Relaxed surfaces of AlAsTi2O8 (C222)

Miller indices refer to the conventional cell with roughly a = 5.2 Å, b = 9.4 Å, c = 5.2 Å. A slab's termination, or an adsorbate's site, needn't be the most stable one. Unless it was free, the lattice is the bulk crystal's, which may come from another functional.

A (101) slab (6 Al, 6 As, 48 O and 12 Ti atoms), relaxed in r2SCAN:
72
Lattice="7.3777 0 0 0 9.4487 0 0 0 24.0119" pbc="T T F"
O 3.814 5.084 7.13
O 1.845 6.583 7.145
O 7.279 5.111 7.16
O 1.822 3.046 7.328
O 5.575 3.088 7.323
O 5.542 6.686 7.312
O 0.015 8.963 7.399
Al 1.776 4.796 7.514
As 5.548 4.822 7.546
Ti 0.04 7.249 7.541
Ti 3.642 7.079 7.639
O 3.715 8.934 7.701
Ti 1.79 2.466 8.984
O 0.004 1.868 9.132
Ti 5.629 2.446 9.094
O 1.904 0.441 9.243
O 3.711 1.972 9.162
Al 0.031 9.442 9.246
As 3.695 0.216 9.273
O 5.504 0.443 9.271
O 1.829 4.506 9.302
O 5.545 4.535 9.257
O 3.612 6.9 9.327
O 0.049 7.448 9.34
O 3.69 8.935 10.879
O 1.822 2.89 11.008
O 5.575 2.877 11.012
As 1.827 4.681 11.136
Al 5.541 4.681 11.142
O 0.033 9.023 11.096
O 0.028 5.016 11.163
O 3.65 4.978 11.231
Ti 3.718 6.953 11.234
Ti 7.354 7.02 11.184
O 1.832 6.492 11.257
O 5.541 6.512 11.284
O 3.684 1.788 12.728
O 1.819 0.292 12.849
O 5.574 0.253 12.781
O 0.014 1.768 12.754
Ti 5.506 2.229 12.778
Ti 1.871 2.295 12.828
O 1.814 4.299 12.916
As 0.019 9.405 12.876
Al 3.684 9.406 12.87
O 0.025 7.615 13.004
O 3.65 7.602 13
O 5.535 4.211 13.133
O 5.612 2.176 14.685
O 1.798 2.724 14.671
As 5.529 4.941 14.738
O 3.72 5.167 14.741
O 0.017 9.23 14.71
Al 1.816 4.718 14.766
O 7.32 5.165 14.769
O 5.514 6.697 14.85
O 3.68 9.259 14.755
O 1.843 6.593 14.88
Ti 3.595 7.17 14.917
Ti 0.056 7.19 15.028
O 5.509 4.21 16.311
Ti 5.583 2.355 16.373
Al 0.071 0.072 16.498
As 3.676 0.097 16.465
Ti 1.807 2.524 16.471
O 1.832 4.238 16.613
O 3.683 1.962 16.699
O 0.024 7.771 16.684
O 3.649 7.813 16.689
O 1.945 0.386 16.852
O 5.411 0.36 16.882
O 0.002 1.859 16.867

A (111) slab (3 Al, 3 As, 24 O and 6 Ti atoms), relaxed in r2SCAN with the first 12 atoms held:
36
Lattice="5.3963 0 0 -2.5206 6.9337 0 0 0 23.8777" pbc="T T F"
O 1.256 2.418 10.786
O 0.004 5.888 10.79
Al 2.876 3.007 11.459
As 1.615 6.474 11.459
O 3.829 1.343 11.588
O 2.538 4.895 11.586
O 0.352 0.126 12.129
O -0.9 3.596 12.132
Ti 0.178 2.059 12.289
Ti -1.083 5.458 12.348
O 0.693 6.139 13.008
O 1.923 2.659 13.091
O 2.677 2.938 7.379
O 1.351 6.374 7.377
O -0.284 1.955 7.974
O -1.493 5.252 7.967
As 4.116 3.467 8.217
Al 2.839 6.898 8.173
O 1.598 0.602 8.587
O 0.37 4.051 8.723
Ti 0.277 6.026 8.724
Ti 1.512 2.476 8.825
O 3.266 3.144 9.672
O 1.966 6.61 9.691
O -0.054 1.916 14.183
O -1.304 5.435 14.191
O 2.558 0.991 15.034
As 1.642 2.572 14.955
O 1.291 4.329 15.046
Al 0.336 5.992 14.985
Ti 4.428 1.565 15.723
O 3.232 3.128 15.81
Ti 3.187 5.121 15.75
O 1.925 6.603 15.83
O 0.626 2.168 16.428
O -0.759 5.621 16.534

A (201) slab (10 Al, 10 As, 80 O and 20 Ti atoms), relaxed in r2SCAN with the first 42 atoms held:
120
Lattice="7.5064 0 0 -3.1194 14.6852 0 0 0 26.3637" pbc="T T F"
Ti 4.944 5.115 11.412
O -1.362 6.73 11.419
Ti 3.384 12.458 11.412
O -2.922 14.073 11.419
O 3.635 3.588 11.475
O 2.076 10.93 11.475
O -0.912 4.437 12.015
Al 0.252 5.875 12.015
O 1.417 7.313 12.015
O -2.472 11.78 12.015
Al -1.307 13.218 12.015
O -0.143 14.656 12.015
O 6.378 1.366 12.556
Ti 0.094 2.964 12.619
O 1.424 4.474 12.612
O 4.818 8.709 12.556
Ti -1.466 10.306 12.619
O -0.135 11.816 12.612
O 1.813 2.242 13.182
As 2.972 3.673 13.182
O 4.131 5.103 13.182
O 0.253 9.584 13.182
As 1.412 11.015 13.182
O 2.571 12.446 13.182
Ti 2.876 0.71 13.745
Ti 1.317 8.053 13.745
O 4.077 2.325 13.752
O 0.008 6.525 13.807
O 2.517 9.668 13.752
O -1.552 13.868 13.807
O 4.527 0.032 14.348
Al 5.691 1.47 14.348
O 6.856 2.908 14.348
O 2.967 7.374 14.348
Al 4.132 8.813 14.348
O 5.296 10.251 14.348
O 6.863 0.069 14.945
O 2.751 4.304 14.889
O 5.304 7.411 14.945
O 1.191 11.646 14.889
Ti 3.973 5.901 14.952
Ti 2.414 13.244 14.952
O 5.225 5.536 7.071
O -0.348 8.214 7.317
Al -1.235 6.753 7.715
O -1.689 12.729 7.695
O 0.047 5.441 7.847
O 2.822 10.444 7.79
O 4.343 2.849 7.875
O -0.253 2.861 7.892
Ti 5.658 3.965 7.892
Ti 4.257 11.392 8.014
O -2.023 10.184 8.185
O 0.797 13.827 8.478
O 2.519 6.537 8.563
As -0.336 12.585 8.67
As 1.427 5.281 8.781
Ti -0.573 9.214 8.765
O 0.429 11.078 8.833
Ti 0.765 1.962 9.013
O 2.064 3.745 8.994
O 7.209 0.486 9.208
O 5.722 7.664 9.174
O 2.634 1.451 9.56
O 1.19 8.871 9.624
Al 2.314 10.299 9.617
Al 3.823 2.909 9.651
O 5.099 4.35 9.698
O 3.547 11.739 9.705
Ti 3.697 0.066 10.215
O 3.545 8.905 10.203
O 4.997 1.521 10.271
O 0.921 5.825 10.304
Ti 2.22 7.471 10.28
O -0.711 13.112 10.26
O 0.156 2.243 10.782
O -1.305 9.45 10.771
As 6.557 0.696 10.875
O 3.872 6.682 10.939
As 5.075 8.069 10.87
O 2.281 13.977 10.891
O 5.678 5.15 15.475
As -0.691 6.566 15.492
O 4.175 12.515 15.455
As -2.215 13.977 15.482
O 2.036 0.698 15.551
O 0.576 8.012 15.571
O 5.449 1.993 16.08
O 3.919 9.411 16.086
Ti -2.284 11.046 16.115
O -1.088 12.615 16.124
Ti -0.771 3.646 16.194
O 0.421 5.275 16.167
O 3.117 5.997 16.643
O 1.792 13.146 16.686
O 0.882 2.981 16.806
Al 2.072 4.403 16.751
Al 0.501 11.771 16.783
O -0.685 10.327 16.855
O -1.105 7.26 17.122
O -2.563 14.53 17.191
Ti 0.082 8.618 17.266
O 3.212 2.992 17.438
O 1.669 10.139 17.423
Ti 1.824 1.421 17.488
As 4.753 2.176 17.637
As 3.294 9.705 17.657
O 3.593 0.704 17.823
O 5.747 3.63 17.784
O 4.313 11.037 17.859
Ti 2.544 6.651 18.305
Ti 1.498 13.776 18.443
O 1.109 7.715 18.451
O 0.401 12.431 18.542
O 1.978 5.068 18.602
O 3.648 8.379 18.611
Al 7.198 0.172 18.731
O 5.721 1.188 18.687
O 1.071 1.202 19.086
O 3.103 13.504 19.24
